Relaxed structures from a DFT study of SiCl2F adsorbed on Si-terminated IrSi(011) (axes b < a < c)

They can include metastable forms and reference structures, such as a clean host or a free molecule. Learned potentials proposed many of the starting structures, and made any amorphous part.

A slab (Cl2FIr48Si49), relaxed in rev-vdW-DF2 with the first 48 atoms held:
100
Lattice="13.176 0 0 -5.5698 11.9409 0 0 0 22.5" pbc="T T F"
Si 6.923 2.416 6
Si -0.296 2.818 6
Si 2.237 5.401 6
Si 8.194 5.803 6
Si -2.449 8.386 6
Si 3.507 8.788 6
Si 6.04 11.371 6
Si -1.179 11.774 6
Ir 0.398 0.6 6.788
Ir 4.62 2.107 6.788
Ir 8.888 3.585 6.788
Ir -0.066 5.092 6.788
Ir 4.201 6.571 6.788
Ir 8.423 8.078 6.788
Ir -0.485 9.556 6.788
Ir 3.737 11.063 6.788
Ir 6.696 0.194 7.05
Ir 10.963 1.672 7.05
Ir 2.009 3.179 7.05
Ir 6.277 4.657 7.05
Ir -2.677 6.164 7.05
Ir 1.59 7.643 7.05
Ir 5.812 9.15 7.05
Ir -3.096 10.628 7.05
Si 2.703 0.961 7.837
Si 8.66 1.364 7.837
Si 11.193 3.947 7.837
Si 3.973 4.349 7.837
Si 6.506 6.932 7.837
Si -0.713 7.334 7.837
Si 1.82 9.917 7.837
Si 7.777 10.319 7.837
Si 12.434 0.724 8.916
Si 5.215 1.126 8.916
Si 7.747 3.709 8.916
Si 0.528 4.111 8.916
Si 3.061 6.694 8.916
Si 9.018 7.096 8.916
Si -1.625 9.68 8.916
Si 4.331 10.082 8.916
Ir 10.131 0.415 9.704
Ir 1.222 1.894 9.704
Ir 5.444 3.401 9.704
Ir 9.712 4.879 9.704
Ir 0.758 6.386 9.704
Ir 5.025 7.864 9.704
Ir -3.929 9.371 9.704
Ir 0.339 10.849 9.704
Ir 3.315 0 9.919
Ir -1.372 2.974 9.907
Ir 2.84 4.49 9.914
Ir 7.115 5.963 9.911
Ir -1.849 7.474 9.914
Ir 2.423 8.942 9.904
Ir 6.642 10.461 9.911
Ir 7.523 1.492 9.971
Si 3.511 2.276 10.749
Si 9.535 2.646 10.735
Si -1.175 5.259 10.747
Si 4.819 5.642 10.749
Si 7.316 8.245 10.741
Si 0.132 8.622 10.734
Si 2.651 11.214 10.725
Si -4.554 11.609 10.748
Si 0.121 2.152 11.882
Si 6.136 2.521 11.864
Si 8.612 5.143 11.887
Si 1.46 5.481 11.883
Si 3.919 8.128 11.879
Si -3.232 8.48 11.883
Si -0.763 11.125 11.877
Si 5.262 11.484 11.883
Ir 11 1.867 12.605
Ir 2.171 3.275 12.596
Ir 6.304 4.854 12.59
Ir -2.519 6.272 12.601
Ir 1.619 7.816 12.578
Ir 5.96 9.265 12.582
Ir -3.07 10.816 12.591
Ir 6.812 0.352 12.797
Ir 4.191 1.369 12.845
Ir 8.385 2.883 12.759
Ir -0.484 4.34 12.805
Ir 3.697 5.883 12.815
Ir 8.001 7.333 12.807
Ir -0.986 8.862 12.794
Ir 3.312 10.341 12.795
Ir 7.497 11.846 12.815
Si 1.861 1.065 13.431
Si 4.417 3.658 13.415
Si 10.347 4.049 13.419
Si -0.264 6.617 13.41
Si 5.671 7.049 13.416
Si 8.221 9.612 13.415
Si 1.002 9.978 13.378
Si 9.162 0.663 13.511
Si 6.554 0.798 15.016
F 6.227 2.239 15.646
Cl 8.672 0.643 15.857
Cl -0.01 11.418 16.268

A slab (Cl2FIr48Si49), relaxed in rev-vdW-DF2 with the first 48 atoms held:
100
Lattice="13.176 0 0 -5.5698 11.9409 0 0 0 22.5" pbc="T T F"
Si 6.923 2.416 6
Si -0.296 2.818 6
Si 2.237 5.401 6
Si 8.194 5.803 6
Si -2.449 8.386 6
Si 3.507 8.788 6
Si 6.04 11.371 6
Si -1.179 11.774 6
Ir 0.398 0.6 6.788
Ir 4.62 2.107 6.788
Ir 8.888 3.585 6.788
Ir -0.066 5.092 6.788
Ir 4.201 6.571 6.788
Ir 8.423 8.078 6.788
Ir -0.485 9.556 6.788
Ir 3.737 11.063 6.788
Ir 6.696 0.194 7.05
Ir 10.963 1.672 7.05
Ir 2.009 3.179 7.05
Ir 6.277 4.657 7.05
Ir -2.677 6.164 7.05
Ir 1.59 7.643 7.05
Ir 5.812 9.15 7.05
Ir -3.096 10.628 7.05
Si 2.703 0.961 7.837
Si 8.66 1.364 7.837
Si 11.193 3.947 7.837
Si 3.973 4.349 7.837
Si 6.506 6.932 7.837
Si -0.713 7.334 7.837
Si 1.82 9.917 7.837
Si 7.777 10.319 7.837
Si 12.434 0.724 8.916
Si 5.215 1.126 8.916
Si 7.747 3.709 8.916
Si 0.528 4.111 8.916
Si 3.061 6.694 8.916
Si 9.018 7.096 8.916
Si -1.625 9.68 8.916
Si 4.331 10.082 8.916
Ir 10.131 0.415 9.704
Ir 1.222 1.894 9.704
Ir 5.444 3.401 9.704
Ir 9.712 4.879 9.704
Ir 0.758 6.386 9.704
Ir 5.025 7.864 9.704
Ir -3.929 9.371 9.704
Ir 0.339 10.849 9.704
Ir 7.516 1.5 9.915
Ir -1.38 2.963 9.904
Ir 7.123 5.964 9.902
Ir -1.859 7.461 9.888
Ir 6.64 10.46 9.907
Ir -2.258 11.936 9.913
Ir 2.863 4.524 9.966
Ir 2.408 8.934 9.97
Si 9.503 2.647 10.742
Si -1.16 5.246 10.719
Si 4.852 5.646 10.687
Si 7.322 8.247 10.729
Si 0.106 8.617 10.717
Si 2.616 11.241 10.744
Si -4.554 11.607 10.735
Si 3.5 2.276 10.75
Si 0.1 2.134 11.884
Si 6.121 2.47 11.884
Si 8.566 5.101 11.877
Si 1.393 5.503 11.899
Si 3.873 8.1 11.861
Si -3.23 8.463 11.865
Si -0.768 11.09 11.88
Si 5.24 11.442 11.88
Ir 6.24 4.824 12.531
Ir -2.543 6.232 12.484
Ir 6.835 0.277 12.628
Ir 10.965 1.84 12.587
Ir 2.137 3.265 12.598
Ir 5.956 9.22 12.56
Ir -3.077 10.791 12.569
Ir 4.18 1.331 12.807
Ir 8.356 2.876 12.793
Ir -0.511 4.335 12.777
Ir 8.004 7.307 12.784
Ir -0.988 8.812 12.769
Ir 3.295 10.285 12.776
Ir 7.481 11.819 12.79
Ir 3.662 5.827 12.903
Ir 1.608 7.737 12.88
Si 9.094 0.626 13.417
Si 1.844 1.044 13.412
Si 4.398 3.591 13.449
Si 10.338 4.041 13.408
Si 5.694 7.009 13.364
Si 8.214 9.589 13.401
Si 0.945 10.013 13.441
Si -0.416 6.584 13.686
Si 2.72 6.953 14.753
Cl -0.764 6.665 15.75
F 2.179 5.924 15.857
Cl 3.792 8.296 15.927

A slab (Cl2FIr48Si49), relaxed in rev-vdW-DF2 with the first 48 atoms held:
100
Lattice="13.176 0 0 -5.5698 11.9409 0 0 0 22.5" pbc="T T F"
Si 6.923 2.416 6
Si -0.296 2.818 6
Si 2.237 5.401 6
Si 8.194 5.803 6
Si -2.449 8.386 6
Si 3.507 8.788 6
Si 6.04 11.371 6
Si -1.179 11.774 6
Ir 0.398 0.6 6.788
Ir 4.62 2.107 6.788
Ir 8.888 3.585 6.788
Ir -0.066 5.092 6.788
Ir 4.201 6.571 6.788
Ir 8.423 8.078 6.788
Ir -0.485 9.556 6.788
Ir 3.737 11.063 6.788
Ir 6.696 0.194 7.05
Ir 10.963 1.672 7.05
Ir 2.009 3.179 7.05
Ir 6.277 4.657 7.05
Ir -2.677 6.164 7.05
Ir 1.59 7.643 7.05
Ir 5.812 9.15 7.05
Ir -3.096 10.628 7.05
Si 2.703 0.961 7.837
Si 8.66 1.364 7.837
Si 11.193 3.947 7.837
Si 3.973 4.349 7.837
Si 6.506 6.932 7.837
Si -0.713 7.334 7.837
Si 1.82 9.917 7.837
Si 7.777 10.319 7.837
Si 12.434 0.724 8.916
Si 5.215 1.126 8.916
Si 7.747 3.709 8.916
Si 0.528 4.111 8.916
Si 3.061 6.694 8.916
Si 9.018 7.096 8.916
Si -1.625 9.68 8.916
Si 4.331 10.082 8.916
Ir 10.131 0.415 9.704
Ir 1.222 1.894 9.704
Ir 5.444 3.401 9.704
Ir 9.712 4.879 9.704
Ir 0.758 6.386 9.704
Ir 5.025 7.864 9.704
Ir -3.929 9.371 9.704
Ir 0.339 10.849 9.704
Ir 7.521 1.499 9.903
Ir 2.838 4.49 9.911
Ir 7.114 5.962 9.911
Ir -1.853 7.475 9.912
Ir 2.425 8.943 9.908
Ir 6.641 10.465 9.911
Ir -2.261 11.935 9.915
Ir -1.386 2.971 9.99
Si 3.514 2.277 10.747
Si 9.488 2.654 10.729
Si -1.182 5.282 10.741
Si 4.819 5.636 10.743
Si 7.318 8.245 10.741
Si 2.63 11.229 10.729
Si -4.556 11.612 10.741
Si 0.134 8.622 10.751
Si 0.127 2.16 11.876
Si 6.155 2.512 11.874
Si 8.616 5.155 11.871
Si 1.464 5.5 11.886
Si 3.922 8.118 11.88
Si -3.224 8.486 11.881
Si -0.778 11.102 11.883
Si 5.255 11.498 11.886
Ir 6.842 0.291 12.564
Ir 2.176 3.29 12.601
Ir 6.321 4.841 12.584
Ir -2.52 6.287 12.612
Ir 1.622 7.836 12.601
Ir 5.972 9.266 12.576
Ir -3.075 10.817 12.591
Ir 4.213 1.362 12.807
Ir 8.407 2.877 12.797
Ir -0.491 4.349 12.778
Ir 3.708 5.878 12.813
Ir 8.005 7.333 12.809
Ir -0.988 8.864 12.813
Ir 3.32 10.319 12.775
Ir 7.525 11.847 12.822
Ir 11.053 1.82 12.868
Si 1.897 1.073 13.415
Si 4.436 3.643 13.414
Si 10.333 4.103 13.421
Si -0.257 6.621 13.415
Si 5.679 7.044 13.412
Si 8.228 9.604 13.419
Si 0.987 10.029 13.418
Si 9.023 0.639 13.504
Si 11.381 1.426 15.088
F 12.267 0.244 15.731
Cl 9.386 0.65 15.838
Cl 11.716 2.994 16.401

A slab (Cl2FIr48Si49), relaxed in rev-vdW-DF2 with the first 48 atoms held:
100
Lattice="13.176 0 0 -5.5698 11.9409 0 0 0 22.5" pbc="T T F"
Si 6.923 2.416 6
Si -0.296 2.818 6
Si 2.237 5.401 6
Si 8.194 5.803 6
Si -2.449 8.386 6
Si 3.507 8.788 6
Si 6.04 11.371 6
Si -1.179 11.774 6
Ir 0.398 0.6 6.788
Ir 4.62 2.107 6.788
Ir 8.888 3.585 6.788
Ir -0.066 5.092 6.788
Ir 4.201 6.571 6.788
Ir 8.423 8.078 6.788
Ir -0.485 9.556 6.788
Ir 3.737 11.063 6.788
Ir 6.696 0.194 7.05
Ir 10.963 1.672 7.05
Ir 2.009 3.179 7.05
Ir 6.277 4.657 7.05
Ir -2.677 6.164 7.05
Ir 1.59 7.643 7.05
Ir 5.812 9.15 7.05
Ir -3.096 10.628 7.05
Si 2.703 0.961 7.837
Si 8.66 1.364 7.837
Si 11.193 3.947 7.837
Si 3.973 4.349 7.837
Si 6.506 6.932 7.837
Si -0.713 7.334 7.837
Si 1.82 9.917 7.837
Si 7.777 10.319 7.837
Si 12.434 0.724 8.916
Si 5.215 1.126 8.916
Si 7.747 3.709 8.916
Si 0.528 4.111 8.916
Si 3.061 6.694 8.916
Si 9.018 7.096 8.916
Si -1.625 9.68 8.916
Si 4.331 10.082 8.916
Ir 10.131 0.415 9.704
Ir 1.222 1.894 9.704
Ir 5.444 3.401 9.704
Ir 9.712 4.879 9.704
Ir 0.758 6.386 9.704
Ir 5.025 7.864 9.704
Ir -3.929 9.371 9.704
Ir 0.339 10.849 9.704
Ir 7.52 1.5 9.912
Ir -1.375 2.974 9.911
Ir 7.126 5.965 9.89
Ir -1.85 7.473 9.909
Ir 2.422 8.942 9.909
Ir 6.641 10.459 9.913
Ir -2.26 11.937 9.914
Ir 2.856 4.518 9.966
Si 9.504 2.649 10.732
Si -1.182 5.254 10.731
Si 4.854 5.645 10.685
Si 7.321 8.24 10.73
Si 0.128 8.624 10.744
Si 2.628 11.223 10.738
Si -4.554 11.61 10.739
Si 3.489 2.274 10.772
Si 0.118 2.123 11.887
Si 6.105 2.461 11.884
Si 8.574 5.101 11.871
Si 1.406 5.441 11.873
Si 3.874 8.068 11.88
Si -3.244 8.457 11.879
Si -0.788 11.085 11.881
Si 5.241 11.428 11.879
Ir 6.244 4.814 12.504
Ir 6.84 0.262 12.587
Ir 10.964 1.833 12.57
Ir 2.133 3.231 12.648
Ir -2.548 6.233 12.572
Ir 1.573 7.792 12.591
Ir 5.937 9.193 12.563
Ir -3.096 10.797 12.584
Ir 4.189 1.331 12.815
Ir 8.346 2.858 12.779
Ir -0.516 4.31 12.788
Ir 7.996 7.299 12.788
Ir -1.018 8.841 12.799
Ir 3.305 10.276 12.79
Ir 7.468 11.81 12.787
Ir 3.602 5.772 12.866
Si 9.092 0.623 13.407
Si 1.837 1.033 13.444
Si 10.32 4.019 13.407
Si -0.314 6.594 13.412
Si 5.672 6.969 13.358
Si 8.193 9.58 13.399
Si 0.969 9.991 13.411
Si 4.426 3.587 13.542
Si 3.114 5.772 15.099
F 1.704 5.414 15.78
Cl 4.297 3.932 15.866
Cl 3.897 7.226 16.355
